Relaxed surfaces of LaRhZn (Pnma)

Miller indices refer to the conventional cell with roughly a = 7.2 Å, b = 4.2 Å, c = 8.3 Å. A slab's termination, or an adsorbate's site, needn't be the most stable one. Unless it was free, the lattice is the bulk crystal's, which may come from another functional.

A (101) slab (8 La, 8 Rh and 8 Zn atoms), relaxed in RPBE:
24
Lattice="4.2048 0 0 0 11.1633 0 0 0 25.172" pbc="T T F"
La 3.154 10.615 7.915
Rh 1.051 8.428 8.067
La 1.051 5.699 8.256
Zn 3.154 2.894 8.795
Rh 1.051 1.143 9.125
Zn 3.154 7.84 9.511
Rh 3.154 5.162 10.217
Zn 1.051 9.838 10.289
Zn 1.051 3.5 10.804
La 3.154 1.023 11.332
La 1.051 6.996 11.795
Rh 3.154 9.113 11.935
Rh 1.051 2.05 13.237
La 3.154 4.168 13.377
La 1.051 10.141 13.84
Zn 3.154 7.663 14.368
Zn 3.154 1.325 14.883
Rh 1.051 6.001 14.955
Zn 1.051 3.324 15.661
Rh 3.154 10.02 16.047
Zn 1.051 8.269 16.377
La 3.154 5.464 16.916
Rh 3.154 2.735 17.105
La 1.051 0.548 17.257

A (101) slab with C added as an adsorbate (1 C, 16 La, 16 Rh and 16 Zn atoms), relaxed in RPBE with the first 30 atoms held:
49
Lattice="8.4097 0 0 0 11.1633 0 0 0 25.172" pbc="T T F"
La 3.154 10.615 6.665
La 7.358 10.615 6.665
Rh 1.051 8.428 6.817
Rh 5.256 8.428 6.817
La 1.051 5.699 7.006
La 5.256 5.699 7.006
Zn 3.154 2.894 7.545
Zn 7.358 2.894 7.545
Rh 1.051 1.143 7.875
Rh 5.256 1.143 7.875
Zn 3.154 7.84 8.261
Zn 7.358 7.84 8.261
Rh 3.154 5.162 8.967
Rh 7.358 5.162 8.967
Zn 1.051 9.838 9.039
Zn 5.256 9.838 9.039
Zn 1.051 3.5 9.554
Zn 5.256 3.5 9.554
La 3.154 1.023 10.082
La 7.358 1.023 10.082
La 1.051 6.996 10.545
La 5.256 6.996 10.545
Rh 3.154 9.113 10.685
Rh 7.358 9.113 10.685
Rh 1.051 2.05 11.987
Rh 5.256 2.05 11.987
La 3.154 4.168 12.127
La 7.358 4.168 12.127
La 1.051 10.141 12.59
La 5.256 10.141 12.59
Zn 3.174 7.663 13.088
Zn 7.338 7.663 13.088
Zn 3.176 1.34 13.737
Zn 7.336 1.34 13.737
Rh 5.256 5.924 13.701
Rh 1.051 5.999 13.65
Zn 1.051 3.332 14.268
Zn 5.256 3.266 14.586
Rh 3.172 9.964 14.81
Rh 7.34 9.964 14.81
Zn 1.051 8.249 15.097
Zn 5.256 8.218 15.088
La 3.117 5.56 15.638
La 7.395 5.56 15.639
La 5.256 0.342 16.059
La 1.051 0.357 16.053
Rh 2.89 2.741 16.079
Rh 7.623 2.741 16.079
C 1.051 3.064 16.48

A (101) slab with C added as an adsorbate (1 C, 16 La, 16 Rh and 16 Zn atoms), relaxed in RPBE with the first 30 atoms held:
49
Lattice="8.4097 0 0 0 11.1633 0 0 0 25.172" pbc="T T F"
La 3.154 10.615 6.665
La 7.358 10.615 6.665
Rh 1.051 8.428 6.817
Rh 5.256 8.428 6.817
La 1.051 5.699 7.006
La 5.256 5.699 7.006
Zn 3.154 2.894 7.545
Zn 7.358 2.894 7.545
Rh 1.051 1.143 7.875
Rh 5.256 1.143 7.875
Zn 3.154 7.84 8.261
Zn 7.358 7.84 8.261
Rh 3.154 5.162 8.967
Rh 7.358 5.162 8.967
Zn 1.051 9.838 9.039
Zn 5.256 9.838 9.039
Zn 1.051 3.5 9.554
Zn 5.256 3.5 9.554
La 3.154 1.023 10.082
La 7.358 1.023 10.082
La 1.051 6.996 10.545
La 5.256 6.996 10.545
Rh 3.154 9.113 10.685
Rh 7.358 9.113 10.685
Rh 1.051 2.05 11.987
Rh 5.256 2.05 11.987
La 3.154 4.168 12.127
La 7.358 4.168 12.127
La 1.051 10.141 12.59
La 5.256 10.141 12.59
Zn 3.154 7.606 13.095
Zn 7.358 7.693 13.151
Zn 3.154 1.328 13.616
Zn 7.358 1.307 13.647
Rh 0.963 5.92 13.575
Rh 5.344 5.92 13.575
Zn 1.092 3.337 14.426
Zn 5.215 3.337 14.426
Rh 3.154 10.004 14.824
Rh 7.358 9.961 14.77
Zn 1.043 8.191 15.159
Zn 5.265 8.191 15.159
C 3.154 8.128 15.425
La 7.358 5.484 15.642
La 3.154 5.672 15.676
Rh 7.358 2.794 15.832
Rh 3.154 2.578 15.891
La 1.064 0.579 15.999
La 5.243 0.579 15.999

A (101) slab (16 La, 16 Rh and 16 Zn atoms), relaxed in RPBE with the first 30 atoms held:
48
Lattice="8.4097 0 0 0 11.1633 0 0 0 25.172" pbc="T T F"
La 3.154 10.615 6.665
La 7.358 10.615 6.665
Rh 1.051 8.428 6.817
Rh 5.256 8.428 6.817
La 1.051 5.699 7.006
La 5.256 5.699 7.006
Zn 3.154 2.894 7.545
Zn 7.358 2.894 7.545
Rh 1.051 1.143 7.875
Rh 5.256 1.143 7.875
Zn 3.154 7.84 8.261
Zn 7.358 7.84 8.261
Rh 3.154 5.162 8.967
Rh 7.358 5.162 8.967
Zn 1.051 9.838 9.039
Zn 5.256 9.838 9.039
Zn 1.051 3.5 9.554
Zn 5.256 3.5 9.554
La 3.154 1.023 10.082
La 7.358 1.023 10.082
La 1.051 6.996 10.545
La 5.256 6.996 10.545
Rh 3.154 9.113 10.685
Rh 7.358 9.113 10.685
Rh 1.051 2.05 11.987
Rh 5.256 2.05 11.987
La 3.154 4.168 12.127
La 7.358 4.168 12.127
La 1.051 10.141 12.59
La 5.256 10.141 12.59
Zn 3.155 7.658 13.11
Zn 7.357 7.658 13.11
Zn 3.154 1.328 13.634
Zn 7.358 1.328 13.634
Rh 1.051 6.005 13.721
Rh 5.256 6 13.711
Zn 1.051 3.324 14.413
Zn 5.256 3.317 14.415
Rh 3.154 10.019 14.797
Rh 7.358 10.019 14.797
Zn 1.051 8.273 15.135
Zn 5.256 8.271 15.13
La 3.15 5.461 15.675
La 7.362 5.461 15.675
Rh 3.151 2.744 15.858
Rh 7.361 2.744 15.858
La 1.051 0.55 15.998
La 5.256 0.532 15.999
